Relaxed surfaces of DyScS3 (Pnma)

Miller indices refer to the conventional cell with roughly a = 7.0 Å, b = 9.5 Å, c = 6.4 Å. A slab's termination, or an adsorbate's site, needn't be the most stable one. Unless it was free, the lattice is the bulk crystal's, which may come from another functional.

A (121) slab (16 Dy, 48 S and 16 Sc atoms), relaxed in r2SCAN with the first 30 atoms held:
80
Lattice="9.4637 0 0 -0.8891 13.3876 0 0 0 28.0807" pbc="T T F"
Dy 7.419 0.563 11.894
Dy 2.337 0.292 12.167
Sc 0.445 3.441 12.367
Sc 5.176 3.441 12.367
S 7.12 9.194 12.358
Sc 0 10.135 12.367
Sc 4.732 10.135 12.367
S 2.344 11.077 12.376
Dy 8.016 6.59 12.567
Dy 2.933 6.319 12.84
S 2.833 3.459 13.308
S 5.547 5.77 13.395
S 0.878 8.026 13.537
S 0.011 1.276 13.593
S 5.602 12.144 13.717
S 9.038 4.81 14.364
S 6.054 2.291 14.487
S 4.299 8.929 14.544
S -0.371 11.185 14.686
S 3.233 0.108 14.772
Dy 2.243 10.636 15.24
Dy 6.624 10.365 15.514
Sc 0.889 0.126 15.714
Sc 5.621 0.126 15.714
S 2.833 5.878 15.705
Sc 0.445 6.82 15.714
Sc 5.176 6.82 15.714
S 7.52 7.761 15.723
Dy 3.728 3.275 15.913
Dy 8.11 3.004 16.187
S 8.063 11.443 7.637
S 4.592 2.583 7.811
S -0.252 4.378 7.938
S 2.482 6.454 7.959
S 4.868 9.153 7.981
Dy 2.393 3.891 8.794
S 1.983 12.646 8.876
Sc 5.052 0.474 9.038
Dy 6.837 3.763 8.982
Sc 0.195 6.6 8.989
Sc -0.563 13.187 8.958
S 7.507 1.092 9.102
Sc 4.607 7.04 9.142
Dy 7.124 9.863 9.417
Dy 2.848 10.19 9.474
S 7.156 6.749 9.631
S 0.352 9.05 9.93
S 5.147 11.569 10.3
S 1.249 2.016 10.358
S 4.378 4.778 10.37
S 3.734 8.197 11.11
S 0.897 5.602 11.151
S 8.589 12.222 11.208
S 4.778 1.165 11.388
S 7.532 3.481 11.525
S 7.997 0.086 16.555
S 1.287 2.402 16.692
S 6.051 4.733 16.873
S 4.28 11.353 16.93
S 1.443 8.758 16.971
S 4.816 1.551 17.723
S 0.798 12.177 17.711
S 0.029 5.386 17.781
S 4.825 7.905 18.151
S 7.485 10.206 18.45
Dy 2.328 6.765 18.607
Dy 7.516 7.092 18.663
Sc 0.57 9.915 18.939
S 8.022 2.475 18.979
Sc 1.014 3.093 19.043
Sc 5.739 3.768 19.122
Sc 4.982 10.355 19.092
Dy 7.803 13.192 19.099
S 3.193 4.309 19.205
Dy 2.783 13.064 19.287
S 0.308 7.802 20.1
S 2.694 10.501 20.122
S 5.428 12.577 20.143
S 1.473 0.984 20.269
S 6.577 5.512 20.444

A (121) slab (16 Dy, 48 S and 16 Sc atoms), relaxed in r2SCAN:
80
Lattice="9.4637 0 0 -0.8891 13.3876 0 0 0 29.3733" pbc="T T F"
S 0.807 1.846 7.791
S 0.834 5.804 8.505
S -0.664 12.215 8.494
S 5.056 1.066 8.556
S 7.508 3.713 8.8
Dy 7.917 0.806 9.024
Dy 2.447 0.367 9.337
S 7.117 9.014 9.388
Sc 0.467 3.524 9.455
S 2.442 10.938 9.554
Sc 5.284 3.226 9.7
Sc -0.142 10.251 9.736
Sc 4.898 10.264 9.768
Dy 8.036 6.44 9.934
S 2.857 3.326 10.507
S 5.314 5.83 10.455
Dy 2.602 6.064 10.453
S 5.781 12.188 10.906
S 0.899 8.138 10.953
S -0.054 1.482 11.105
S -0.226 4.889 11.731
S 4.396 8.96 11.735
S 6.023 2.3 11.855
S 3.227 0.017 12.007
S -0.372 11.181 12.03
Dy 2.254 10.554 12.423
Sc 5.204 6.776 12.932
Dy 6.636 10.406 12.878
Sc 0.913 0.141 13.011
Sc 5.605 0.085 12.966
S 7.494 7.776 13.038
S 2.826 5.884 13.14
Sc 0.409 6.916 13.115
Dy 3.718 3.255 13.201
Dy 8.21 2.983 13.396
S 7.995 0.093 13.935
S 6.08 4.689 14.1
S 1.298 2.428 14.15
S 4.296 11.303 14.17
S 1.353 8.888 14.416
S 4.712 1.436 14.957
S 4.767 7.896 15.223
S 0.88 12.409 15.203
S -0.015 5.635 15.273
S 7.534 10.231 15.439
Dy 7.319 7.341 15.977
S 3.24 4.44 16.233
Dy 2.347 7.07 16.172
S 8.035 2.548 16.336
Sc 5.657 3.408 16.258
Sc 0.862 3.549 16.441
Sc 0.46 10.24 16.407
Sc 5.153 10.183 16.362
Dy 8.004 13.306 16.495
Dy 2.922 13.158 16.95
S 5.549 12.531 17.343
S 2.839 10.307 17.367
S 0.043 8.024 17.519
S 1.669 1.364 17.639
S 6.291 5.435 17.643
S 6.12 8.842 18.269
S 5.166 2.186 18.42
S -0.605 11.523 18.467
Dy 3.463 4.26 18.92
S 0.751 4.494 18.918
S 3.208 6.998 18.866
Dy 7.493 3.884 19.44
Sc 1.168 0.061 19.605
Sc 6.207 0.073 19.638
Sc 0.782 7.098 19.673
S 2.734 12.774 19.82
Sc 5.599 6.8 19.918
S 8.412 1.31 19.986
Dy 3.618 9.957 20.037
Dy 7.612 9.518 20.349
S 8.021 6.611 20.573
S 1.009 9.258 20.817
S 5.232 4.52 20.868
S 5.841 11.497 20.879
S 5.259 8.478 21.582

A (101) slab (12 Dy, 36 S and 12 Sc atoms), relaxed in r2SCAN:
60
Lattice="9.4637 0 0 0 9.5109 0 0 0 29.5517" pbc="T T F"
S 0.741 0.711 7.691
S 0.741 4.044 7.691
Dy 8.182 2.378 8.365
Dy 2.494 2.378 8.773
S 5.303 2.378 8.751
S 7.488 5.291 9.397
S 7.488 8.975 9.397
S 1.337 7.133 9.625
Sc 0.433 4.895 9.984
Sc 0.433 9.371 9.984
Sc 5.275 0.072 10.153
Sc 5.275 4.684 10.153
S 9.307 2.378 10.662
S 2.875 0.576 10.783
S 2.875 4.18 10.783
S 4.819 7.133 10.793
Dy 7.469 7.133 11.655
Dy 2.324 7.133 12.096
S 6.044 0.73 12.39
S 6.044 4.026 12.39
S 9.455 5.413 12.473
S 9.455 8.854 12.473
Dy 3.691 2.378 12.772
Dy 8.162 2.378 13.126
S 1.27 2.378 13.919
S 3.244 5.427 14.112
S 3.244 8.84 14.112
S 6.484 7.133 14.259
Sc 0.889 0 14.776
Sc 5.621 0 14.776
Sc 0.889 4.755 14.776
Sc 5.621 4.755 14.776
S 4.757 2.378 15.293
S 7.998 0.671 15.44
S 7.998 4.084 15.44
S 0.508 7.133 15.633
Dy 3.079 7.133 16.426
Dy 7.551 7.133 16.78
S 1.787 0.657 17.078
S 1.787 4.098 17.078
S 5.198 5.485 17.162
S 5.198 8.781 17.162
Dy 8.918 2.378 17.456
Dy 3.773 2.378 17.897
S 6.423 2.378 18.759
S 8.366 5.331 18.769
S 8.366 8.935 18.769
S 1.935 7.133 18.89
Sc 5.967 4.827 19.399
Sc 5.967 9.439 19.399
Sc 1.345 0.14 19.568
Sc 1.345 4.616 19.568
S 0.441 2.378 19.927
S 3.754 0.535 20.155
S 3.754 4.22 20.155
S 5.938 7.133 20.8
Dy 8.748 7.133 20.779
Dy 3.06 7.133 21.187
S 1.037 5.467 21.861
S 1.037 8.8 21.861

A (100) slab (8 Dy, 24 S and 8 Sc atoms), relaxed in r2SCAN:
40
Lattice="6.3698 0 0 0 9.5109 0 0 0 28.422" pbc="T T F"
S 2.292 4.975 7.868
S 2.292 9.291 7.868
S 5.512 7.133 8.346
Dy 2.942 2.378 8.733
S 0.385 2.378 9.019
Sc 0.134 4.951 9.019
Sc 0.134 9.316 9.019
Dy 3.076 7.133 9.476
S 4.372 0.632 10.314
S 4.372 4.124 10.314
S 1.131 5.467 11.194
S 1.131 8.8 11.194
Dy 6.054 2.378 11.752
S 4.138 7.133 12.056
Sc 3.209 4.793 12.446
Sc 3.209 9.473 12.446
S 2.257 2.378 12.691
Dy 0.222 7.133 13.218
S 5.238 0.678 13.769
S 5.238 4.078 13.769
S 2.054 5.433 14.653
S 2.054 8.833 14.653
Dy 3.407 2.378 15.204
S 5.442 7.133 15.731
Sc 0.024 0.038 15.976
Sc 0.024 4.718 15.976
S 0.953 2.378 16.366
Dy 2.869 7.133 16.67
S 4.316 0.711 17.228
S 4.316 4.044 17.228
S 1.187 5.387 18.108
S 1.187 8.879 18.108
Dy 6.261 2.378 18.946
Sc 3.319 0.195 19.403
Sc 3.319 4.56 19.403
S 3.57 7.133 19.403
Dy 6.127 7.133 19.689
S 2.327 2.378 20.076
S 5.477 0.22 20.554
S 5.477 4.535 20.554

A (001) slab (8 Dy, 24 S and 8 Sc atoms), relaxed in r2SCAN:
40
Lattice="6.9991 0 0 0 9.5109 0 0 0 27.1389" pbc="T T F"
S 5.939 0.263 7.736
S 5.939 4.492 7.736
S 3.748 7.133 7.959
Dy 0.249 2.378 8.68
Sc 3.735 4.795 8.789
Sc 3.735 9.471 8.789
Dy 6.264 7.133 9.024
S 2.971 2.378 9.214
S 1.338 5.421 9.922
S 1.338 8.845 9.922
S 4.769 5.403 10.928
S 4.769 8.863 10.928
S 6.591 2.378 11.156
Dy 2.757 7.133 11.642
Sc 0.029 4.796 11.982
Sc 0.029 9.47 11.982
Dy 4.118 2.378 12.192
S 0.335 7.133 12.932
S 2.167 0.708 13.12
S 2.167 4.047 13.12
S 5.667 0.708 14.019
S 5.667 4.047 14.019
S 3.835 7.133 14.207
Dy 0.619 2.378 14.947
Sc 3.528 4.796 15.157
Sc 3.528 9.47 15.157
Dy 6.256 7.133 15.497
S 3.092 2.378 15.983
S 1.27 5.403 16.211
S 1.27 8.863 16.211
S 4.838 5.421 17.217
S 4.838 8.845 17.217
S 6.471 2.378 17.925
Dy 2.765 7.133 18.115
Sc 0.236 4.795 18.35
Sc 0.236 9.471 18.35
Dy 3.748 2.378 18.459
S 0.248 7.133 19.18
S 2.44 0.263 19.403
S 2.44 4.492 19.403
